Relaxed structures: I41/amd HfSiO4(100) on I4/mmm Bi2O2Se(101)

2 cells of HfSiO4(100) on 3 of Bi2O2Se(101), with [011] along [1-3-1]; the film is strained by −2.2% and −2.3% in the plane and +1.4% along its normal. The learned potential PET-MAD placed the film on the substrate, for up to three pairs of terminations. DFT then relaxed up to 6 Å on each side of the interface, with the rest of the substrate held and the rest of the film rigid, and the same atoms of each slab alone.

The interface (36 Bi, 24 Hf, 132 O, 18 Se and 24 Si atoms), relaxed in r2SCAN+rVV10:
234
Lattice="-5.8267 -6.4131 0 5.8267 -6.4131 0 0 0 56" pbc="T T F"
Bi -0.015 -11.469 6.962
Bi -1.958 -5.056 6.962
Bi 1.927 -5.055 6.962
O -1.944 -10.233 7.138
O 1.941 -10.233 7.138
O -0.001 -3.82 7.138
Se -3.879 -6.99 8.062
Se 0.006 -6.99 8.062
Se 3.89 -6.99 8.062
O -0.001 -10.595 8.941
O -1.943 -4.182 8.941
O 1.942 -4.182 8.941
Bi -1.945 -9.4 9.15
Bi 1.94 -9.4 9.15
Bi -0.003 -2.987 9.15
Bi -0.001 -12.366 10.537
Bi -1.943 -5.953 10.537
Bi 1.941 -5.953 10.537
O -3.884 -4.659 10.821
O 0 -4.659 10.821
O 3.885 -4.659 10.821
Se -3.884 -8.121 11.742
Se 0 -8.121 11.742
Se 3.885 -8.121 11.742
O 0 -11.621 12.668
O -1.942 -5.208 12.668
O 1.942 -5.208 12.668
Bi -1.942 -10.419 13.05
Bi 1.942 -10.419 13.05
Bi 0 -4.006 13.05
Bi -1.942 -6.998 14.137
Bi 1.942 -6.998 14.137
Bi 0 -0.585 14.137
O -3.884 -5.796 14.519
O 0 -5.796 14.519
O 3.885 -5.796 14.519
Se 0 -9.297 15.444
Se -1.942 -2.884 15.444
Se 1.942 -2.884 15.444
O 0 -12.798 16.37
O -1.942 -6.384 16.37
O 1.942 -6.384 16.37
Bi -3.884 -5.182 16.752
Bi 0 -5.182 16.752
Bi 3.885 -5.182 16.752
Bi -1.942 -8.175 17.839
Bi 1.942 -8.175 17.839
Bi 0 -1.762 17.839
O -3.885 -6.973 18.221
O 0 -6.973 18.221
O 3.885 -6.973 18.221
Se 0 -10.473 19.146
Se -1.942 -4.06 19.146
Se 1.942 -4.06 19.146
O -1.942 -7.561 20.072
O 1.942 -7.561 20.072
O 0 -1.148 20.072
Bi -3.884 -6.359 20.454
Bi 0 -6.359 20.454
Bi 3.885 -6.359 20.454
Bi -1.942 -9.351 21.541
Bi 1.942 -9.351 21.541
Bi 0 -2.938 21.541
O -3.884 -8.149 21.923
O 0 -8.149 21.923
O 3.885 -8.149 21.923
Se -0.018 -11.693 22.803
Se 1.936 -5.27 22.826
Se -1.939 -5.241 22.842
O -1.951 -8.705 23.772
O 1.901 -8.714 23.786
O 0.025 -2.283 23.759
Bi -0.025 -7.451 24.045
Bi -3.876 -7.449 24.046
Bi 3.94 -7.367 24.027
Bi 1.951 -10.364 25.362
Bi -0.007 -3.981 25.443
Bi -1.96 -10.38 25.602
O -1.912 -2.783 25.587
O -0.055 -9.203 25.68
O 1.934 -2.748 25.673
Se 5.74 -6.381 26.485
Se 1.938 -6.394 26.611
Se -1.907 -6.333 26.781
O 2.006 -9.534 27.326
O -0.036 -3.167 27.458
O -2.043 -9.605 27.643
Bi 3.895 -8.313 27.569
Bi -3.942 -8.333 27.683
Bi 0.096 -8.284 27.654
O 1.53 -9.786 30.005
O -5.297 -6.63 29.968
O 0.533 -6.624 29.966
O 1.544 -3.389 29.96
O -2.982 -7.768 31.01
Si 1.704 -6.599 31.048
O 2.846 -5.438 31.025
O -0.771 -4.567 31.035
Si 0.368 -3.404 31.038
O -0.758 -10.985 31.088
Si 0.368 -9.812 31.088
O -0.77 -8.645 31.064
O 2.841 -7.767 31.071
Si -4.128 -6.604 31.053
O -2.999 -5.434 31.081
O -0.769 -2.237 31.054
Hf -2.619 -9.819 31.203
Hf -1.131 -6.595 31.213
Hf 4.705 -6.607 31.227
Hf -2.636 -3.399 31.229
O 1.303 -9.807 32.433
O -5.057 -6.618 32.407
O 0.767 -6.585 32.398
O 1.31 -3.409 32.388
O -2.222 -9.808 33.253
O -1.536 -6.608 33.256
O 4.294 -6.602 33.261
O -2.219 -3.399 33.262
O -0.115 -11.009 34.493
Si -1.182 -9.81 34.489
Hf 1.734 -9.811 34.489
O -0.115 -8.611 34.493
O -3.641 -7.803 34.49
O 2.184 -7.8 34.488
Hf -5.486 -6.603 34.482
Si -2.574 -6.605 34.49
Hf 0.34 -6.605 34.477
Si 3.252 -6.603 34.492
O -3.641 -5.407 34.49
O 2.186 -5.405 34.489
O -0.112 -4.596 34.489
Si -1.179 -3.398 34.492
Hf 1.732 -3.397 34.473
O -0.111 -2.2 34.487
O -2.207 -9.81 35.718
O -1.548 -6.604 35.718
O 4.279 -6.604 35.718
O -2.207 -3.396 35.718
O 1.365 -9.811 36.577
O -5.12 -6.603 36.577
O 0.706 -6.603 36.577
O 1.365 -3.398 36.577
O -0.746 -10.996 37.81
Hf -2.594 -9.81 37.809
Si 0.335 -9.81 37.809
O -0.744 -8.623 37.809
O -3.011 -7.792 37.809
O 2.816 -7.792 37.809
Si -4.089 -6.603 37.809
Hf -1.16 -6.604 37.809
Si 1.738 -6.603 37.809
Hf 4.666 -6.604 37.809
O -3.01 -5.416 37.809
O 2.817 -5.416 37.809
O -0.746 -4.583 37.81
Hf -2.594 -3.397 37.809
Si 0.335 -3.397 37.809
O -0.744 -2.21 37.809
O 1.365 -9.811 39.041
O -5.12 -6.603 39.041
O 0.706 -6.603 39.041
O 1.365 -3.398 39.041
O -2.207 -9.809 39.901
O -1.548 -6.605 39.9
O 4.278 -6.605 39.9
O -2.207 -3.396 39.901
O -0.098 -10.998 41.133
Si -1.176 -9.81 41.133
Hf 1.753 -9.81 41.133
O -0.097 -8.623 41.133
O -3.659 -7.79 41.133
O 2.168 -7.79 41.133
Hf -5.507 -6.604 41.133
Si -2.579 -6.604 41.133
Hf 0.319 -6.604 41.133
Si 3.248 -6.604 41.133
O -3.657 -5.416 41.132
O 2.169 -5.416 41.132
O -0.098 -4.585 41.133
Si -1.176 -3.397 41.133
Hf 1.753 -3.397 41.133
O -0.097 -2.209 41.133
O -2.207 -9.81 42.365
O -1.548 -6.604 42.365
O 4.279 -6.604 42.365
O -2.207 -3.396 42.365
O 1.365 -9.811 43.224
O -5.12 -6.603 43.224
O 0.706 -6.603 43.224
O 1.365 -3.398 43.224
Si 0.338 -9.811 44.449
O -0.728 -8.614 44.448
O -3.028 -7.801 44.45
O 2.799 -7.801 44.45
Si 0.338 -3.398 44.449
O -0.728 -2.2 44.448
O -0.728 -11.008 44.45
Hf -2.573 -9.81 44.467
Si -4.094 -6.604 44.45
Hf -1.182 -6.604 44.467
Si 1.733 -6.604 44.45
Hf 4.645 -6.604 44.467
O -3.028 -5.406 44.45
O 2.799 -5.406 44.45
O -0.728 -4.594 44.45
Hf -2.573 -3.397 44.467
O 1.377 -9.81 45.68
O -5.134 -6.605 45.681
O 0.693 -6.605 45.681
O 1.377 -3.396 45.68
O -2.142 -9.809 46.543
O -1.613 -6.607 46.544
O 4.214 -6.607 46.544
O -2.142 -3.396 46.543
Hf 1.803 -9.811 47.712
Hf -5.56 -6.605 47.713
Hf 0.267 -6.605 47.713
Hf 1.803 -3.398 47.712
O -0.072 -10.976 47.91
Si -1.216 -9.812 47.909
O -0.074 -8.645 47.911
O -3.683 -7.769 47.912
O 2.144 -7.769 47.912
Si -2.54 -6.605 47.909
Si 3.287 -6.605 47.909
O -3.682 -5.44 47.908
O 2.145 -5.44 47.908
O -0.072 -4.563 47.91
Si -1.216 -3.399 47.909
O -0.074 -2.232 47.911
O -2.388 -9.812 48.984
O -1.369 -6.603 48.985
O 4.458 -6.603 48.985
O -2.388 -3.398 48.984

The strained slab of I41/amd HfSiO4(100) alone (24 Hf, 96 O and 24 Si atoms), relaxed in r2SCAN+rVV10:
144
Lattice="-5.8267 -6.4131 0 5.8267 -6.4131 0 0 0 33.6" pbc="T T F"
O 1.543 -9.804 7.292
O -5.316 -6.597 7.292
O 0.511 -6.597 7.292
O 1.544 -3.39 7.291
O -0.78 -10.967 8.364
Si 0.365 -9.804 8.363
O -0.78 -8.64 8.365
O -2.992 -7.761 8.364
O 2.834 -7.761 8.365
Si -4.137 -6.597 8.363
Si 1.69 -6.597 8.363
O -2.993 -5.434 8.364
O 2.834 -5.434 8.364
O -0.78 -4.554 8.364
Si 0.365 -3.391 8.363
O -0.78 -2.227 8.364
Hf -2.647 -9.804 8.557
Hf -1.125 -6.597 8.557
Hf 4.701 -6.597 8.557
Hf -2.647 -3.391 8.557
O 1.29 -9.804 9.729
O -5.062 -6.597 9.729
O 0.765 -6.597 9.729
O 1.29 -3.391 9.728
O -2.232 -9.804 10.591
O -1.54 -6.597 10.591
O 4.287 -6.597 10.591
O -2.232 -3.39 10.591
O -0.122 -11.002 11.818
Si -1.189 -9.803 11.821
Hf 1.721 -9.803 11.807
O -0.122 -8.605 11.818
O -3.65 -7.795 11.818
O 2.177 -7.795 11.818
Hf -5.493 -6.597 11.807
Si -2.583 -6.597 11.821
Hf 0.334 -6.597 11.807
Si 3.244 -6.597 11.822
O -3.65 -5.399 11.819
O 2.177 -5.399 11.819
O -0.122 -4.589 11.818
Si -1.189 -3.39 11.821
Hf 1.721 -3.39 11.807
O -0.122 -2.192 11.818
O -2.215 -9.803 13.047
O -1.556 -6.597 13.047
O 4.27 -6.597 13.047
O -2.215 -3.39 13.047
O 1.357 -9.804 13.906
O -5.129 -6.596 13.907
O 0.698 -6.596 13.907
O 1.357 -3.391 13.906
O -0.754 -10.99 15.139
Hf -2.602 -9.803 15.138
Si 0.326 -9.803 15.139
O -0.752 -8.616 15.138
O -3.019 -7.785 15.138
O 2.807 -7.785 15.138
Si -4.098 -6.596 15.139
Hf -1.169 -6.597 15.139
Si 1.729 -6.596 15.139
Hf 4.658 -6.597 15.139
O -3.018 -5.409 15.139
O 2.808 -5.409 15.139
O -0.754 -4.576 15.139
Hf -2.602 -3.39 15.138
Si 0.326 -3.39 15.139
O -0.752 -2.203 15.138
O 1.357 -9.804 16.371
O -5.129 -6.596 16.37
O 0.698 -6.596 16.37
O 1.357 -3.391 16.371
O -2.215 -9.802 17.23
O -1.557 -6.598 17.23
O 4.27 -6.598 17.23
O -2.215 -3.389 17.23
O -0.106 -10.991 18.462
Si -1.184 -9.803 18.462
Hf 1.745 -9.803 18.462
O -0.105 -8.616 18.462
O -3.667 -7.783 18.462
O 2.16 -7.783 18.462
Hf -5.516 -6.597 18.462
Si -2.587 -6.597 18.462
Hf 0.311 -6.597 18.462
Si 3.24 -6.597 18.462
O -3.666 -5.409 18.461
O 2.161 -5.409 18.461
O -0.106 -4.578 18.462
Si -1.184 -3.39 18.462
Hf 1.745 -3.39 18.462
O -0.105 -2.203 18.462
O -2.215 -9.803 19.694
O -1.556 -6.597 19.694
O 4.27 -6.597 19.694
O -2.215 -3.39 19.694
O 1.357 -9.804 20.553
O -5.129 -6.596 20.553
O 0.698 -6.596 20.553
O 1.357 -3.391 20.553
O -0.736 -11.001 21.78
Hf -2.582 -9.803 21.796
Si 0.33 -9.804 21.779
O -0.736 -8.607 21.777
O -3.036 -7.794 21.779
O 2.791 -7.794 21.779
Si -4.102 -6.597 21.779
Hf -1.19 -6.597 21.796
Si 1.725 -6.597 21.779
Hf 4.636 -6.597 21.796
O -3.036 -5.399 21.78
O 2.79 -5.399 21.78
O -0.736 -4.588 21.78
Hf -2.582 -3.39 21.796
Si 0.33 -3.391 21.779
O -0.736 -2.193 21.777
O 1.369 -9.803 23.01
O -5.142 -6.598 23.01
O 0.684 -6.598 23.01
O 1.369 -3.39 23.01
O -2.15 -9.802 23.872
O -1.621 -6.6 23.873
O 4.206 -6.6 23.873
O -2.15 -3.389 23.872
Hf 1.795 -9.804 25.041
Hf -5.568 -6.598 25.042
Hf 0.259 -6.598 25.042
Hf 1.795 -3.391 25.041
O -0.081 -10.97 25.239
Si -1.224 -9.805 25.238
O -0.082 -8.639 25.241
O -3.691 -7.762 25.241
O 2.135 -7.762 25.241
Si -2.548 -6.598 25.238
Si 3.279 -6.598 25.238
O -3.691 -5.433 25.238
O 2.136 -5.433 25.238
O -0.081 -4.556 25.239
Si -1.224 -3.392 25.238
O -0.082 -2.225 25.241
O -2.396 -9.805 26.314
O -1.377 -6.596 26.314
O 4.45 -6.596 26.314
O -2.396 -3.392 26.314
